Relaxed point defects in BaTa2As2O11 (R-3m)

Each is one defect in a periodic cell, named by the atoms that it adds and removes. Nearby atoms may have rearranged, and its site needn't be the most stable one. Unless it was free, the lattice is the bulk crystal's, which may come from another functional.

One O vacancy (As8Ba4O43Ta8), relaxed in r2SCAN:
63
Lattice="10.9123 0 0 -16.3684 9.4503 0 5.4561 -3.1501 9.6509" pbc="T T T"
Ba -8.341 4.815 0.008
Ba -2.572 4.815 0.008
Ba -10.912 9.27 0.008
O 0 3.195 0.227
O -13.601 7.853 0.227
O -8.223 7.853 0.227
As -5.456 3.15 1.709
As 0 3.156 1.883
As -13.635 7.872 1.883
As -8.19 7.872 1.883
O 1.345 -0.777 2.416
O 4.109 -0.782 2.448
O 6.803 -0.782 2.448
O 9.567 -0.777 2.416
O 0 1.554 2.416
O -1.378 3.95 2.448
O 1.378 3.95 2.448
O -8.188 6.282 2.448
O -2.724 6.282 2.448
O 5.456 1.579 2.5
O -6.816 3.935 2.5
O -4.096 3.935 2.5
Ta 0 0 3.752
Ta 5.456 0.053 3.765
Ta -8.139 4.699 3.765
Ta -2.774 4.699 3.765
O 5.456 -1.563 4.834
O -1.36 0.785 4.8
O 1.36 0.785 4.8
O 4.085 0.781 4.841
O 6.828 0.781 4.841
O -2.718 3.147 4.841
O 2.718 3.147 4.841
O -9.538 5.507 4.834
O -6.822 5.523 4.841
O -4.09 5.523 4.841
O -1.374 5.507 4.834
O -5.456 7.88 4.8
Ta -10.912 6.3 5.828
Ta -2.709 1.564 5.866
Ta 2.709 1.564 5.866
Ta -5.456 6.322 5.866
O 2.717 0.022 7.205
O 8.195 0.022 7.205
O -1.377 2.342 7.205
O 1.377 2.342 7.205
O -4.073 2.351 7.2
O 4.073 2.351 7.2
O -5.456 4.747 7.2
O -6.796 7.086 7.205
O -4.116 7.086 7.205
O 0 4.746 7.263
O -12.258 7.077 7.263
O -9.566 7.077 7.263
As -5.456 3.15 7.729
As 2.72 -1.57 7.785
As 8.192 -1.57 7.785
As 0 3.141 7.785
O 2.627 -1.517 9.438
O 8.285 -1.517 9.438
O 0 3.034 9.438
O -5.456 3.15 9.391
Ba -10.912 6.3 9.623
